Relaxed structures: Zn0.4375Cd0.5625Se/Hg0.1875Cd0.6875Mg0.125S0.875Se0.125 on InP(001)

Each layer is strained to the substrate's lattice, and an alloy is one quasirandom cell.

Bulk Hg0.1875Cd0.6875Mg0.125S0.875Se0.125, strained in its (001) plane (11 Cd, 3 Hg, 2 Mg, 14 S and 2 Se atoms), relaxed in r2SCAN+rVV10:
32
Lattice="8.3226 0 0 0 8.3226 0 0 0 11.7149" pbc="T T T"
Cd 0.005 0.017 0.698
Mg 0.003 4.155 0.738
Hg 4.158 4.189 0.786
Cd 4.169 8.281 0.779
S 1.998 4.186 2.157
S 6.322 4.167 2.165
S 2.068 8.297 2.192
S 6.266 8.32 2.198
Hg 2.068 2.097 3.621
Cd 6.238 2.092 3.638
Cd 2.079 6.224 3.651
Cd 6.252 6.234 3.658
S 4.158 2.083 5.099
S 8.308 2.094 5.117
S 0.013 6.229 5.113
S 4.155 6.238 5.105
Cd 0.068 8.318 6.531
Cd 4.086 0.003 6.563
Cd 0.015 4.167 6.579
Hg 4.144 4.155 6.619
S 6.269 4.178 8.049
S 2.06 0.038 8.105
S 2.048 4.12 8.103
Se 6.254 8.311 8.054
Mg 1.993 2.081 9.464
Cd 2.058 6.237 9.528
Cd 6.331 2.142 9.553
Cd 6.264 6.184 9.597
Se 4.097 2.065 10.926
S 0.085 2.154 11.014
S 4.146 6.25 10.979
S 0.016 6.178 11.059

A superlattice of the two layers (30 Cd, 5 Hg, 3 Mg, 22 S, 26 Se and 10 Zn atoms), relaxed in r2SCAN:
96
Lattice="8.3226 0 0 0 8.3226 0 0 0 35.3769" pbc="T T T"
Cd 4.137 0.014 0.628
Zn 0.022 0.02 0.676
Zn 0.022 4.137 0.691
Cd 4.133 4.143 0.715
Se 1.983 0.096 2.148
Se 6.36 4.161 2.119
Se 6.339 8.321 2.061
Se 1.955 4.055 2.209
Zn 2.01 2.049 3.637
Cd 6.285 2.056 3.691
Cd 2.027 6.26 3.664
Cd 6.305 6.266 3.688
Se 4.021 2.071 5.048
Se 0.123 1.957 5.205
Se 4.159 6.236 5.201
Se 0.01 6.354 5.354
Zn 0.036 0.039 6.743
Cd 4.106 0.044 6.745
Cd 0.034 4.108 6.715
Cd 4.095 4.101 6.735
Se 6.353 0.122 8.15
Se 1.95 0.001 8.283
Se 6.242 4.045 8.259
Se 2.05 4.16 8.392
Zn 2.019 2.053 9.666
Zn 6.311 2.053 9.66
Zn 2.009 6.27 9.672
Cd 6.311 6.276 9.667
Se 4.162 2.033 10.883
Se 4.042 6.273 11.012
Se 0.005 2.071 11.11
Se 0.12 6.248 11.24
Zn 0.035 0.04 12.537
Zn 0.033 4.118 12.523
Cd 4.1 4.108 12.492
Cd 4.1 0.043 12.592
Se 6.358 0.007 13.94
Se 6.334 4.152 13.892
Se 1.963 4.035 14.046
Se 1.939 0.129 14.096
Cd 6.29 2.097 15.536
Cd 2.008 6.227 15.522
Cd 6.316 6.224 15.507
Zn 2 2.101 15.564
Se 4.047 2.069 16.932
Se 4.17 6.269 17.02
Se 0.088 2.153 17.099
Se 8.313 6.176 17.202
Cd 4.151 0.037 18.619
Hg 4.169 4.142 18.601
Cd 0.002 0.033 18.663
Mg -0.001 4.136 18.706
S 2.037 4.171 20.049
S 6.221 0.018 20.099
S 6.289 4.144 20.071
S 2.094 8.312 20.103
Hg 2.08 2.103 21.549
Cd 2.098 6.219 21.542
Cd 6.232 6.236 21.544
Cd 6.232 2.089 21.576
S 4.158 2.086 23.035
S 8.314 2.096 23.034
S 0.012 6.23 22.991
S 4.155 6.236 23.02
Cd 0.074 8.308 24.44
Cd 0.022 4.181 24.488
Cd 4.088 8.321 24.482
Hg 4.15 4.161 24.55
S 2.064 0.046 26.022
S 2.052 4.123 26.023
S 6.278 4.182 25.967
Se 6.259 8.309 25.965
Mg 2.014 2.087 27.387
Cd 2.084 6.245 27.445
Cd 6.321 2.141 27.467
Cd 6.257 6.188 27.516
Se 4.102 2.066 28.873
S 0.093 2.151 28.904
S 0.027 6.178 28.947
S 4.155 6.251 28.923
Cd 0.015 0.013 30.299
Mg 0.023 4.155 30.318
Hg 4.169 4.19 30.462
Cd 4.182 8.279 30.45
S 1.971 4.196 31.785
S 6.378 4.179 31.777
S 2.048 8.293 31.823
S 6.309 8.307 31.833
Hg 1.994 2.097 33.241
Cd 6.32 2.101 33.24
Cd 2.01 6.231 33.297
Cd 6.346 6.224 33.307
S 4.175 2.106 34.585
S 4.167 6.213 34.621
S 8.31 2.085 34.845
S 0.031 6.234 34.895
